Relaxed point defects in TiV2C (Cmcm)

Each is one defect in a periodic cell, named by the atoms that it adds and removes. Nearby atoms may have rearranged, and its site needn't be the most stable one. Unless it was free, the lattice is the bulk crystal's, which may come from another functional.

P in place of one C atom (C23PTi24V48), relaxed in r2SCAN:
96
Lattice="0 8.7189 6.8469 -9.2043 0 -6.8469 -18.4086 -17.4377 -13.6937" pbc="T T T"
V -24.532 -14.42 -17.503
V -23.006 -16.11 -16.728
C -21.473 -15.37 -15.405
Ti -23.008 -13.533 -15.405
C -26.065 -11.001 -15.381
C -23.008 -11.008 -15.405
V -19.937 -16.106 -14.081
V -24.54 -11.753 -14.071
V -21.487 -11.751 -14.093
V -20.029 -10.009 -13.372
V -18.406 -14.405 -13.303
V -23.018 -10.052 -13.304
C -16.869 -15.158 -11.981
Ti -20.013 -12.707 -11.981
Ti -16.8 -12.708 -11.981
C -21.491 -10.777 -11.981
P -18.405 -10.849 -11.981
Ti -24.548 -8.269 -11.981
Ti -21.498 -8.246 -11.981
Ti -18.406 -8.215 -11.981
V -21.476 -5.683 -10.654
V -18.406 -5.678 -10.657
V -15.336 -5.683 -10.653
V -20.029 -10.009 -10.59
V -16.782 -10.009 -10.589
V -15.326 -11.751 -9.87
V -19.942 -7.382 -9.885
V -16.87 -7.383 -9.885
V -13.806 -7.391 -9.881
V -18.406 -11.758 -9.807
Ti -12.28 -9.166 -8.573
C -15.339 -6.651 -8.559
C -12.269 -6.651 -8.558
C -18.406 -6.65 -8.56
Ti -19.946 -4.811 -8.563
Ti -16.866 -4.812 -8.563
Ti -13.804 -4.814 -8.558
C -19.952 -2.284 -8.582
C -16.86 -2.282 -8.582
C -13.804 -2.29 -8.557
Ti -18.406 -9.164 -8.543
Ti -15.327 -9.165 -8.541
V -18.406 -3.04 -7.308
V -16.875 -7.387 -7.233
V -13.801 -7.391 -7.234
V -10.738 -7.382 -7.23
V -15.326 -3.032 -7.245
V -12.272 -3.034 -7.223
V -15.328 -5.701 -6.46
V -12.272 -5.683 -6.462
V -9.202 -5.678 -6.459
V -16.782 -1.29 -6.526
V -13.794 -1.333 -6.457
V -10.735 -1.325 -6.454
C -13.8 -6.431 -5.134
C -10.739 -6.411 -5.134
C -7.664 -6.409 -5.134
Ti -13.802 -3.911 -5.134
Ti -10.738 -3.905 -5.134
Ti -7.665 -3.905 -5.134
C -15.32 -2.057 -5.134
C -12.267 -2.065 -5.134
C -9.202 -2.056 -5.134
Ti -15.314 0.474 -5.134
Ti -12.264 0.451 -5.134
Ti -9.201 0.46 -5.134
V -13.794 -1.333 -3.811
V -10.735 -1.325 -3.815
V -7.669 -1.325 -3.814
V -12.279 3.019 -3.808
V -9.202 3.032 -3.813
V -12.272 -3.034 -3.045
V -9.202 -3.029 -3.048
V -6.131 -3.034 -3.044
V -10.733 1.332 -3.035
V -7.67 1.332 -3.035
Ti -9.202 -0.445 -1.725
Ti -6.123 -0.447 -1.727
Ti -3.076 -0.447 -1.695
C -9.202 2.069 -1.709
C -6.135 2.068 -1.71
Ti -10.742 3.908 -1.706
Ti -7.661 3.907 -1.706
C -10.747 6.435 -1.686
V -7.666 1.336 -0.384
V -4.602 1.328 -0.388
V -9.202 5.69 -0.373
V -6.132 3.036 0.385
V -3.075 3.019 0.386
V -7.668 7.394 0.393
C -4.603 2.289 1.713
C -1.535 2.281 1.712
Ti -4.602 4.809 1.713
C -6.137 6.653 1.713
V -4.61 7.386 3.036
V -3.078 5.687 3.825
